Relaxed surfaces of TaNbC2 (R-3m)

Miller indices refer to the conventional cell with roughly a = 3.2 Å, c = 15.6 Å. A slab's termination, or an adsorbate's site, needn't be the most stable one. Unless it was free, the lattice is the bulk crystal's, which may come from another functional.

A (10-14) slab with H added as an adsorbate (C16HNb8Ta8), relaxed in RPBE with the first 16 atoms held:
33
Lattice="6.3632 0 0 0 6.3652 0 0 0 21.6742" pbc="T T F"
C 0 3.198 6.156
C 3.182 3.198 6.156
C 0 6.353 6.175
C 3.182 6.353 6.175
Ta 1.591 4.772 6.349
Ta 4.772 4.772 6.349
Nb 1.591 1.598 6.363
Nb 4.772 1.598 6.363
C 1.591 1.575 8.43
C 4.772 1.575 8.43
C 1.591 4.789 8.4
C 4.772 4.789 8.4
Ta 0 0.007 8.533
Ta 3.182 0.007 8.533
Nb 0 3.173 8.532
Nb 3.182 3.173 8.532
C 3.182 0.009 10.736
Ta 1.542 1.637 10.658
Ta 4.821 1.637 10.658
Nb 1.527 4.721 10.659
Nb 4.836 4.721 10.659
C 0 0.015 10.75
C 0 3.162 10.763
C 3.182 3.169 10.778
Ta 3.182 3.18 12.838
Nb 0 6.355 12.827
Nb 3.182 6.361 12.774
C 1.601 1.59 12.985
C 4.762 1.59 12.985
Ta 0 3.18 13.027
C 1.598 4.763 13
C 4.765 4.763 13
H 0 3.163 14.85

A (10-14) slab with H added as an adsorbate (C16HNb8Ta8), relaxed in RPBE with the first 16 atoms held:
33
Lattice="6.3632 0 0 0 6.3652 0 0 0 21.6742" pbc="T T F"
C 0 3.198 6.156
C 3.182 3.198 6.156
C 0 6.353 6.175
C 3.182 6.353 6.175
Ta 1.591 4.772 6.349
Ta 4.772 4.772 6.349
Nb 1.591 1.598 6.363
Nb 4.772 1.598 6.363
C 1.591 1.575 8.43
C 4.772 1.575 8.43
C 1.591 4.789 8.4
C 4.772 4.789 8.4
Ta 0 0.007 8.533
Ta 3.182 0.007 8.533
Nb 0 3.173 8.532
Nb 3.182 3.173 8.532
C 3.182 0.018 10.736
Ta 1.634 1.539 10.66
Ta 4.729 1.539 10.66
Nb 1.649 4.828 10.659
Nb 4.714 4.828 10.659
C 0 0.01 10.752
C 0 3.169 10.759
C 3.182 3.164 10.784
Ta 0 3.181 12.791
Ta 3.182 3.181 12.846
Nb 0 6.362 12.831
C 1.581 1.612 12.989
C 4.782 1.612 12.989
C 1.584 4.751 13.006
C 4.779 4.751 13.006
Nb 3.182 6.358 13.005
H 3.182 0.024 14.836
